Relaxed structures from a DFT study of Hf on Si's site next to Si on N's site in Si3N4 (P63/m)

They can include metastable forms, forms that only their symmetry keeps from distorting, and reference structures, such as a clean host or a free molecule. Many lattices were held, and may come from another functional. Learned potentials proposed many of the starting structures, and made any amorphous part.

A supercell with the defect (1 Hf, 47 N and 36 Si atoms, charge +3), relaxed in r2SCAN:
84
Lattice="3.8027 -6.5865 -5.8122 3.8027 6.5865 -5.8122 7.6055 0 5.8122" pbc="T T T"
N 6.271 -1.903 -9.5
N 6.646 2.091 -9.476
N 10.013 -0.209 -9.431
N 8.64 -2.15 -7.968
Si 5.365 -1.508 -7.975
Si 10.063 -1.151 -7.966
N 8.978 1.952 -7.977
Si 7.409 2.669 -7.986
N 5.197 0.2 -7.924
Si 7.812 -2.668 -6.525
N 6.22 -1.985 -6.543
N 10.057 -0.205 -6.517
Si 5.207 1.162 -6.509
Si 9.819 1.517 -6.527
N 6.576 2.211 -6.537
N 5.076 -4.748 -5.08
Si 3.589 -3.795 -5.083
N 11.334 -2.275 -5.073
N 8.628 -2.18 -5.079
N 3.807 -2.127 -5.098
Si 5.421 -1.483 -5.085
Si 10.015 -1.145 -5.074
Hf 14.552 0.039 -5.083
N 5.228 0.226 -5.069
N 8.977 1.955 -5.083
Si 7.407 2.665 -5.084
N 7.617 4.376 -5.08
N 4.766 4.572 -5.083
Si 6.302 5.457 -5.086
N 7.586 -4.39 -3.655
Si 6.013 -5.074 -3.606
Si 7.811 -2.677 -3.63
N 6.224 -1.986 -3.641
N 10.036 -0.202 -3.628
Si 12.744 1.094 -3.608
Si 5.204 1.151 -3.623
Si 9.818 1.523 -3.641
N 3.828 2.222 -3.642
N 6.579 2.197 -3.632
N 11.41 2.188 -3.624
Si 4.087 3.913 -3.595
N 10.042 4.609 -3.625
Si 11.195 -3.935 -2.179
N 3.792 -2.199 -2.21
N 8.635 -2.197 -2.18
N 11.392 -2.212 -2.187
Si 5.393 -1.534 -2.187
Si 10.01 -1.153 -2.179
Si 2.433 -1.138 -2.202
N 5.171 0.187 -2.197
N 8.995 1.997 -2.185
Si 7.392 2.659 -2.183
Si 9.187 5.069 -2.188
N 7.619 4.367 -2.134
Si 9.852 1.539 -0.776
Si 11.694 3.906 -0.757
Si 8.931 -5.502 -0.743
N 10.453 -4.512 -0.693
N 7.605 -4.401 -0.726
Si 7.816 -2.685 -0.731
N 6.234 -1.98 -0.733
N 2.39 -0.196 -0.739
N 9.95 -0.171 -0.72
Si 5.138 1.113 -0.746
Si 2.215 1.528 -0.734
N 6.572 2.096 -0.749
N 3.792 2.203 -0.726
N 11.428 2.218 -0.708
N 10.084 4.686 -0.661
N 8.65 -2.205 0.72
Si 5.409 -1.536 0.722
Si 10.001 -1.125 0.718
N 5.165 0.181 0.705
N 9.051 2.268 0.721
Si 7.215 2.617 0.725
Si 9.181 4.132 0.728
Si 7.819 -2.683 2.165
N 9.951 -0.161 2.154
Si 5.13 1.119 2.155
Si 9.857 1.547 2.212
N 6.571 2.092 2.2
N 8.638 -2.163 3.612
N 5.172 0.181 3.583
N 8.999 2.008 3.624

A supercell with the defect (1 Hf, 47 N and 36 Si atoms, charge +3), relaxed in HSE06:
84
Lattice="3.8027 -6.5865 -5.8122 3.8027 6.5865 -5.8122 7.6055 0 5.8122" pbc="T T T"
N 6.271 -1.903 -9.501
N 6.648 2.086 -9.476
N 10.015 -0.209 -9.432
N 8.642 -2.151 -7.967
Si 5.365 -1.509 -7.976
Si 10.065 -1.15 -7.967
N 8.979 1.953 -7.976
Si 7.41 2.668 -7.987
N 5.195 0.199 -7.923
Si 7.814 -2.67 -6.525
N 6.221 -1.985 -6.544
N 10.059 -0.204 -6.518
Si 5.205 1.163 -6.508
Si 9.821 1.519 -6.526
N 6.575 2.21 -6.538
N 5.073 -4.755 -5.08
Si 3.589 -3.797 -5.084
N 11.334 -2.277 -5.074
N 8.63 -2.182 -5.079
N 3.808 -2.128 -5.1
Si 5.422 -1.484 -5.086
Si 10.017 -1.145 -5.075
Hf 14.544 0.04 -5.081
N 5.226 0.226 -5.069
N 8.978 1.956 -5.082
Si 7.407 2.664 -5.084
N 7.616 4.376 -5.081
N 4.764 4.579 -5.083
Si 6.303 5.46 -5.087
N 7.584 -4.39 -3.655
Si 6.013 -5.074 -3.606
Si 7.813 -2.677 -3.629
N 6.225 -1.986 -3.642
N 10.038 -0.201 -3.63
Si 12.743 1.095 -3.606
Si 5.203 1.15 -3.623
Si 9.819 1.525 -3.64
N 3.828 2.224 -3.642
N 6.578 2.197 -3.633
N 11.41 2.189 -3.622
Si 4.088 3.915 -3.595
N 10.042 4.608 -3.625
Si 11.194 -3.936 -2.18
N 3.793 -2.201 -2.214
N 8.636 -2.196 -2.179
N 11.392 -2.214 -2.188
Si 5.394 -1.536 -2.189
Si 10.013 -1.151 -2.18
Si 2.436 -1.138 -2.203
N 5.171 0.186 -2.196
N 8.993 1.996 -2.183
Si 7.39 2.659 -2.182
Si 9.187 5.068 -2.188
N 7.619 4.366 -2.132
Si 9.853 1.541 -0.775
Si 11.695 3.909 -0.756
Si 8.93 -5.501 -0.743
N 10.455 -4.516 -0.692
N 7.607 -4.4 -0.724
Si 7.817 -2.684 -0.73
N 6.234 -1.981 -0.734
N 2.395 -0.196 -0.741
N 9.955 -0.17 -0.721
Si 5.135 1.112 -0.745
Si 2.214 1.527 -0.734
N 6.567 2.098 -0.75
N 3.79 2.202 -0.726
N 11.428 2.221 -0.705
N 10.084 4.688 -0.659
N 8.651 -2.203 0.721
Si 5.408 -1.538 0.722
Si 10.005 -1.125 0.717
N 5.165 0.18 0.706
N 9.049 2.269 0.721
Si 7.211 2.618 0.725
Si 9.183 4.127 0.728
Si 7.82 -2.682 2.166
N 9.956 -0.16 2.153
Si 5.128 1.117 2.156
Si 9.858 1.548 2.212
N 6.568 2.094 2.2
N 8.639 -2.161 3.613
N 5.172 0.181 3.585
N 8.998 2.007 3.624

A supercell with the defect (1 Hf, 47 N and 36 Si atoms, charge +3), relaxed in PBEsol:
84
Lattice="3.8027 -6.5865 -5.8122 3.8027 6.5865 -5.8122 7.6055 0 5.8122" pbc="T T T"
N 6.288 -1.889 -9.499
N 6.635 2.062 -9.48
N 10.021 -0.195 -9.43
N 8.658 -2.143 -7.964
Si 5.371 -1.525 -7.975
Si 10.079 -1.135 -7.965
N 8.966 1.963 -7.975
Si 7.387 2.665 -7.992
N 5.184 0.184 -7.923
Si 7.831 -2.671 -6.525
N 6.23 -1.999 -6.542
N 10.073 -0.187 -6.515
Si 5.189 1.153 -6.511
Si 9.815 1.536 -6.526
N 6.552 2.215 -6.539
N 5.054 -4.758 -5.081
Si 3.564 -3.797 -5.084
N 11.339 -2.261 -5.07
N 8.647 -2.18 -5.078
N 3.81 -2.128 -5.1
Si 5.428 -1.495 -5.086
Si 10.026 -1.128 -5.072
Hf 14.583 0.038 -5.084
N 5.219 0.216 -5.069
N 8.964 1.962 -5.083
Si 7.388 2.665 -5.086
N 7.616 4.374 -5.081
N 4.768 4.6 -5.083
Si 6.315 5.476 -5.087
N 7.582 -4.389 -3.659
Si 6.002 -5.059 -3.606
Si 7.828 -2.68 -3.63
N 6.234 -1.998 -3.642
N 10.047 -0.187 -3.625
Si 5.189 1.142 -3.622
Si 12.728 1.055 -3.625
Si 9.814 1.54 -3.64
N 3.824 2.228 -3.644
N 6.558 2.203 -3.632
N 11.414 2.183 -3.625
Si 4.103 3.919 -3.594
N 10.055 4.596 -3.626
Si 11.173 -3.939 -2.175
N 3.791 -2.203 -2.216
N 8.653 -2.2 -2.18
N 11.391 -2.217 -2.184
Si 5.399 -1.551 -2.188
Si 2.445 -1.125 -2.205
Si 10.023 -1.141 -2.177
N 5.162 0.172 -2.198
N 8.984 2.011 -2.185
Si 7.374 2.663 -2.181
Si 9.199 5.056 -2.188
N 7.623 4.368 -2.129
Si 9.84 1.553 -0.773
Si 11.711 3.91 -0.757
Si 8.913 -5.54 -0.726
N 10.442 -4.542 -0.688
N 7.609 -4.404 -0.726
Si 7.834 -2.692 -0.732
N 6.245 -1.992 -0.733
N 2.396 -0.182 -0.743
N 9.949 -0.159 -0.719
Si 5.127 1.1 -0.745
Si 2.206 1.544 -0.735
N 6.559 2.092 -0.749
N 3.791 2.203 -0.725
N 11.421 2.223 -0.704
N 10.104 4.702 -0.66
N 8.674 -2.216 0.719
Si 5.415 -1.553 0.723
Si 10.013 -1.115 0.718
N 5.155 0.165 0.705
N 9.041 2.279 0.721
Si 7.201 2.63 0.727
Si 9.194 4.144 0.727
Si 7.838 -2.692 2.165
N 9.952 -0.148 2.152
Si 5.117 1.106 2.155
Si 9.847 1.562 2.208
N 6.558 2.087 2.201
N 8.657 -2.163 3.608
N 5.162 0.167 3.582
N 8.99 2.025 3.623

A supercell with the defect (1 Hf, 47 N and 36 Si atoms, charge +3), relaxed in RPBE:
84
Lattice="3.8027 -6.5865 -5.8122 3.8027 6.5865 -5.8122 7.6055 0 5.8122" pbc="T T T"
N 6.286 -1.896 -9.498
N 6.63 2.078 -9.478
N 10.014 -0.196 -9.431
N 8.653 -2.141 -7.965
Si 5.371 -1.522 -7.976
Si 10.076 -1.137 -7.966
N 8.964 1.958 -7.976
Si 7.389 2.668 -7.991
N 5.191 0.187 -7.928
Si 7.828 -2.668 -6.525
N 6.23 -1.994 -6.543
N 10.069 -0.19 -6.516
Si 5.195 1.152 -6.514
Si 9.813 1.532 -6.527
N 6.557 2.214 -6.54
N 5.062 -4.744 -5.08
Si 3.564 -3.791 -5.084
N 11.338 -2.262 -5.07
N 8.642 -2.175 -5.079
N 3.809 -2.122 -5.099
Si 5.429 -1.492 -5.086
Si 10.023 -1.129 -5.073
Hf 14.583 0.032 -5.084
N 5.228 0.218 -5.071
N 8.962 1.954 -5.083
Si 7.391 2.663 -5.086
N 7.619 4.374 -5.081
N 4.775 4.583 -5.083
Si 6.314 5.471 -5.087
N 7.585 -4.388 -3.657
Si 6.005 -5.058 -3.607
Si 7.825 -2.677 -3.63
N 6.234 -1.992 -3.641
N 10.043 -0.19 -3.625
Si 5.194 1.141 -3.623
Si 12.731 1.06 -3.63
Si 9.813 1.536 -3.641
N 3.825 2.223 -3.642
N 6.562 2.2 -3.632
N 11.412 2.182 -3.628
Si 4.101 3.913 -3.594
N 10.056 4.602 -3.625
Si 11.176 -3.937 -2.175
N 3.792 -2.199 -2.214
N 8.648 -2.196 -2.18
N 11.39 -2.215 -2.185
Si 5.4 -1.547 -2.187
Si 2.44 -1.126 -2.204
Si 10.019 -1.142 -2.177
N 5.167 0.175 -2.197
N 8.984 2.005 -2.186
Si 7.378 2.66 -2.182
Si 9.197 5.057 -2.188
N 7.621 4.367 -2.131
Si 9.84 1.548 -0.774
Si 11.709 3.903 -0.757
Si 8.915 -5.536 -0.721
N 10.438 -4.527 -0.691
N 7.607 -4.404 -0.724
Si 7.832 -2.69 -0.732
N 6.246 -1.987 -0.733
N 2.388 -0.183 -0.741
N 9.94 -0.162 -0.719
Si 5.131 1.102 -0.744
Si 2.209 1.545 -0.734
N 6.567 2.086 -0.748
N 3.794 2.204 -0.725
N 11.422 2.217 -0.707
N 10.1 4.694 -0.662
N 8.668 -2.213 0.719
Si 5.417 -1.549 0.723
Si 10.007 -1.115 0.719
N 5.159 0.168 0.706
N 9.041 2.271 0.721
Si 7.204 2.626 0.727
Si 9.192 4.137 0.727
Si 7.835 -2.691 2.165
N 9.942 -0.151 2.153
Si 5.121 1.107 2.158
Si 9.847 1.558 2.21
N 6.565 2.081 2.202
N 8.651 -2.162 3.61
N 5.166 0.169 3.587
N 8.99 2.022 3.625
